Relaxed surfaces of Sr9In4H (I4/m)

Miller indices refer to the conventional cell with roughly a = 13.5 Å, c = 5.7 Å. A slab's termination, or an adsorbate's site, needn't be the most stable one. Unless it was free, the lattice is the bulk crystal's, which may come from another functional.

A (100) slab with In2Sr17H3 beyond the crystal's formula (6 H, 14 In and 44 Sr atoms), relaxed in r2SCAN:
64
Lattice="11.3574 0 0 0 13.4099 0 0 0 31.832" pbc="T T F"
Sr 3.544 11.189 7.811
Sr 7.813 11.189 7.811
Sr 0 9.195 8.605
Sr 0 13.381 8.957
H 3.034 13.326 9.439
H 8.323 13.326 9.439
Sr 5.679 0.207 9.593
In 5.679 10.3 10.489
Sr 2.744 2.335 10.745
Sr 8.613 2.335 10.745
Sr 0 5.097 10.691
Sr 3.166 8.013 10.801
Sr 8.191 8.013 10.801
Sr 5.679 4.777 10.879
Sr 2.617 11.87 11.582
Sr 8.74 11.87 11.582
In 0 1.134 12.241
In 5.679 1.514 12.512
In 2.826 5.312 12.7
In 8.531 5.312 12.7
Sr 0 8.133 13.339
Sr 5.679 8.118 13.549
Sr 5.679 11.891 14.01
Sr 2.808 1.624 14.414
Sr 8.549 1.624 14.414
Sr 0 4.209 14.485
Sr 0 12.002 14.487
Sr 5.679 4.305 14.629
In 2.815 9.928 14.567
In 8.543 9.928 14.567
H 0 6.678 15.893
Sr 2.839 6.705 15.916
H 5.679 6.732 15.939
Sr 8.518 6.705 15.916
Sr 0 9.105 17.203
Sr 5.679 1.408 17.345
In 2.864 3.481 17.265
In 8.493 3.481 17.265
Sr 5.679 9.2 17.347
Sr 2.87 11.786 17.418
Sr 8.487 11.786 17.418
Sr 0 1.518 17.822
Sr 0 5.292 18.283
Sr 5.679 5.277 18.493
In 2.852 8.098 19.132
In 8.505 8.098 19.132
In 0 11.895 19.319
In 5.679 12.276 19.591
Sr 3.061 1.54 20.25
Sr 8.296 1.54 20.25
Sr 2.512 5.397 21.031
Sr 8.845 5.397 21.031
Sr 0 8.633 20.952
Sr 5.679 8.313 21.141
Sr 2.934 11.075 21.087
Sr 8.423 11.075 21.087
In 0 3.11 21.343
Sr 0 13.203 22.239
H 2.645 0.083 22.393
H 8.713 0.083 22.393
Sr 5.679 0.029 22.875
Sr 5.679 4.215 23.227
Sr 2.135 2.221 24.021
Sr 9.223 2.221 24.021

A (310) slab (2 H, 8 In and 18 Sr atoms), relaxed in RPBE with the first 8 atoms held:
28
Lattice="5.7741 0 0 2.8871 21.6829 0 0 0 24.114" pbc="T T F"
In 2.887 21.452 10.704
Sr 2.887 17.226 11.119
Sr 5.774 6.525 11.812
Sr 5.774 10.597 12.037
Sr 5.774 19.759 12.077
Sr 2.887 2.148 12.302
Sr 2.887 13.13 12.995
In 2.887 8.904 13.41
Sr 2.887 18.822 7.628
Sr 5.774 10.708 8.116
Sr 5.774 21.584 8.696
In 5.774 17.926 9.151
In 2.887 12.06 9.633
Sr 5.774 3.127 9.666
Sr 5.774 14.391 9.706
Sr 2.887 8.549 9.99
H 5.774 8.872 10.031
In 2.887 5.018 10.548
In 5.774 3.656 13.566
Sr 5.774 0.124 14.124
H 5.774 21.484 14.083
Sr 2.887 5.546 14.448
Sr 5.774 15.965 14.408
In 2.887 18.296 14.481
In 5.774 12.43 14.963
Sr 5.774 8.772 15.418
Sr 5.774 19.648 15.998
Sr 2.887 11.534 16.486

A (310) slab with N added as an adsorbate (2 H, 8 In, 1 N and 18 Sr atoms), relaxed in RPBE with the first 17 atoms held:
29
Lattice="5.7741 0 0 2.8871 21.6829 0 0 0 24.114" pbc="T T F"
Sr 2.887 18.822 6.378
Sr 5.774 10.708 6.866
Sr 5.774 21.584 7.446
In 5.774 17.926 7.901
Sr 5.774 3.127 8.416
In 2.887 12.06 8.383
Sr 5.774 14.391 8.456
Sr 2.887 8.549 8.74
H 5.774 8.872 8.781
In 2.887 5.018 9.298
In 2.887 21.452 9.454
Sr 2.887 17.226 9.869
Sr 5.774 6.525 10.562
Sr 5.774 10.597 10.787
Sr 5.774 19.759 10.827
Sr 2.887 2.148 11.052
Sr 2.887 13.13 11.745
In 2.851 8.867 12.065
In 5.759 3.769 12.477
H 5.773 21.493 12.82
Sr 5.771 0.146 12.893
Sr 5.774 15.945 13.128
In 2.885 18.283 13.232
Sr 2.87 5.82 13.612
In 5.76 12.245 13.788
Sr 5.635 8.394 14.136
N 3.099 8.258 14.247
Sr 5.772 19.634 14.741
Sr 2.86 10.581 15.045

A (310) slab with N added as an adsorbate (2 H, 8 In, 1 N and 18 Sr atoms), relaxed in RPBE with the first 17 atoms held:
29
Lattice="5.7741 0 0 2.8871 21.6829 0 0 0 24.114" pbc="T T F"
Sr 2.887 18.822 6.378
Sr 5.774 10.708 6.866
Sr 5.774 21.584 7.446
In 5.774 17.926 7.901
Sr 5.774 3.127 8.416
In 2.887 12.06 8.383
Sr 5.774 14.391 8.456
Sr 2.887 8.549 8.74
H 5.774 8.872 8.781
In 2.887 5.018 9.298
In 2.887 21.452 9.454
Sr 2.887 17.226 9.869
Sr 5.774 6.525 10.562
Sr 5.774 10.597 10.787
Sr 5.774 19.759 10.827
Sr 2.887 2.148 11.052
Sr 2.887 13.13 11.745
In 2.887 8.865 12.07
In 5.774 3.771 12.483
H 5.774 21.492 12.82
Sr 5.774 0.145 12.894
Sr 5.774 15.943 13.129
In 2.887 18.278 13.235
Sr 2.887 5.812 13.625
In 5.774 12.237 13.789
Sr 5.774 8.395 14.138
N 2.887 8.255 14.257
Sr 5.774 19.634 14.74
Sr 2.887 10.584 15.054

A (310) slab with N added as an adsorbate (2 H, 8 In, 1 N and 18 Sr atoms), relaxed in RPBE with the first 17 atoms held:
29
Lattice="5.7741 0 0 2.8871 21.6829 0 0 0 24.114" pbc="T T F"
Sr 2.887 18.822 6.378
Sr 5.774 10.708 6.866
Sr 5.774 21.584 7.446
In 5.774 17.926 7.901
Sr 5.774 3.127 8.416
In 2.887 12.06 8.383
Sr 5.774 14.391 8.456
Sr 2.887 8.549 8.74
H 5.774 8.872 8.781
In 2.887 5.018 9.298
In 2.887 21.452 9.454
Sr 2.887 17.226 9.869
Sr 5.774 6.525 10.562
Sr 5.774 10.597 10.787
Sr 5.774 19.759 10.827
Sr 2.887 2.148 11.052
Sr 2.887 13.13 11.745
In 5.774 3.678 12.297
In 2.887 9.022 12.326
Sr 5.774 0.025 12.808
N 5.774 21.475 12.801
Sr 5.774 15.906 13.147
Sr 2.887 5.596 13.168
In 2.887 18.116 13.191
H 2.887 0.601 13.464
In 5.774 12.388 13.728
Sr 5.774 8.754 14.238
Sr 5.774 19.706 14.575
Sr 2.887 11.5 15.256

A (310) slab (2 H, 8 In and 18 Sr atoms), relaxed in RPBE with the first 17 atoms held:
28
Lattice="5.7741 0 0 2.8871 21.6829 0 0 0 24.114" pbc="T T F"
Sr 2.887 18.822 6.378
Sr 5.774 10.708 6.866
Sr 5.774 21.584 7.446
In 5.774 17.926 7.901
Sr 5.774 3.127 8.416
In 2.887 12.06 8.383
Sr 5.774 14.391 8.456
Sr 2.887 8.549 8.74
H 5.774 8.872 8.781
In 2.887 5.018 9.298
In 2.887 21.452 9.454
Sr 2.887 17.226 9.869
Sr 5.774 6.525 10.562
Sr 5.774 10.597 10.787
Sr 5.774 19.759 10.827
Sr 2.887 2.148 11.052
Sr 2.887 13.13 11.745
In 5.775 3.662 12.32
In 2.887 8.989 12.317
H 5.774 21.476 12.83
Sr 5.775 0.129 12.876
Sr 5.774 15.969 13.141
Sr 2.888 5.561 13.19
In 2.887 18.298 13.233
In 5.773 12.426 13.721
Sr 5.774 8.769 14.231
Sr 5.774 19.647 14.745
Sr 2.886 11.509 15.242

A (100) slab (2 H, 8 In and 18 Sr atoms), relaxed in RPBE with the first 20 atoms held:
28
Lattice="5.7741 0 0 0 13.7135 0 0 0 27.7814" pbc="T T F"
Sr 2.887 2.69 6.729
Sr 0 5.461 6.692
Sr 2.887 8.59 6.735
In 0 10.576 7.018
Sr 2.887 12.448 7.597
In 0 1.285 8.193
In 2.887 5.635 8.624
Sr 0 8.286 9.47
Sr 0 12.176 10.329
Sr 2.887 1.646 10.437
Sr 0 4.352 10.545
In 2.887 10.124 10.643
H 0 6.857 11.975
Sr 2.887 6.857 11.975
In 2.887 3.589 13.307
Sr 0 9.361 13.404
Sr 2.887 12.067 13.512
Sr 0 1.538 13.621
Sr 0 5.427 14.479
In 2.887 8.189 15.242
In 0 12.371 15.628
Sr 2.887 1.397 16.363
In 0 3.292 17.177
Sr 0 8.485 17.21
Sr 2.887 5.256 17.268
Sr 2.887 11.279 17.296
H 2.887 13.551 18.444
Sr 0 0.188 18.687

A (100) slab with N added as an adsorbate (2 H, 8 In, 1 N and 18 Sr atoms), relaxed in RPBE with the first 20 atoms held:
29
Lattice="5.7741 0 0 0 13.7135 0 0 0 27.7814" pbc="T T F"
Sr 0 0.17 6.63
H 2.887 13.538 6.867
Sr 2.887 5.259 8.013
Sr 2.887 11.274 8.016
In 0 3.292 8.102
Sr 0 8.48 8.068
Sr 2.887 1.406 8.932
In 0 12.381 9.717
In 2.887 8.189 10.039
Sr 0 5.427 10.802
Sr 0 1.538 11.661
Sr 2.887 12.067 11.769
Sr 0 9.361 11.877
In 2.887 3.589 11.975
H 0 6.857 13.307
Sr 2.887 6.857 13.307
In 2.887 10.124 14.639
Sr 0 4.352 14.736
Sr 2.887 1.646 14.845
Sr 0 12.176 14.953
Sr 5.747 8.19 15.749
In 2.899 5.531 16.47
In 5.767 1.336 16.987
Sr 2.879 12.499 17.787
N 0.173 8.24 18.237
Sr 2.76 8.457 18.239
In 5.684 10.399 18.43
Sr 2.878 2.819 18.485
Sr 5.766 5.904 18.622

A (100) slab with N added as an adsorbate (2 H, 8 In, 1 N and 18 Sr atoms), relaxed in RPBE with the first 20 atoms held:
29
Lattice="5.7741 0 0 0 13.7135 0 0 0 27.7814" pbc="T T F"
Sr 0 0.17 6.63
H 2.887 13.538 6.867
Sr 2.887 5.259 8.013
Sr 2.887 11.274 8.016
In 0 3.292 8.102
Sr 0 8.48 8.068
Sr 2.887 1.406 8.932
In 0 12.381 9.717
In 2.887 8.189 10.039
Sr 0 5.427 10.802
Sr 0 1.538 11.661
Sr 2.887 12.067 11.769
Sr 0 9.361 11.877
In 2.887 3.589 11.975
H 0 6.857 13.307
Sr 2.887 6.857 13.307
In 2.887 10.124 14.639
Sr 0 4.352 14.736
Sr 2.887 1.646 14.845
Sr 0 12.176 14.953
Sr 0 8.188 15.749
In 2.887 5.521 16.468
In 0 1.339 16.985
Sr 2.887 12.491 17.786
N 0 8.227 18.238
Sr 2.887 8.441 18.23
In 0 10.398 18.429
Sr 2.887 2.811 18.485
Sr 0 5.888 18.618

A (100) slab with N added as an adsorbate (2 H, 8 In, 1 N and 18 Sr atoms), relaxed in RPBE with the first 20 atoms held:
29
Lattice="5.7741 0 0 0 13.7135 0 0 0 27.7814" pbc="T T F"
Sr 2.887 2.69 6.729
Sr 0 5.461 6.692
Sr 2.887 8.59 6.735
In 0 10.576 7.018
Sr 2.887 12.448 7.597
In 0 1.285 8.193
In 2.887 5.635 8.624
Sr 0 8.286 9.47
Sr 0 12.176 10.329
Sr 2.887 1.646 10.437
Sr 0 4.352 10.545
In 2.887 10.124 10.643
H 0 6.857 11.975
Sr 2.887 6.857 11.975
In 2.887 3.589 13.307
Sr 0 9.361 13.404
Sr 2.887 12.067 13.512
Sr 0 1.538 13.621
Sr 0 5.427 14.479
In 2.887 8.189 15.242
In 5.695 12.33 15.606
Sr 2.903 1.421 16.424
In 0.018 3.185 17.165
Sr 2.895 5.3 17.274
Sr 5.739 8.933 17.309
Sr 2.74 11.281 17.367
N 0.199 11.346 17.688
H 3.047 13.499 18.514
Sr 5.675 13.504 18.731
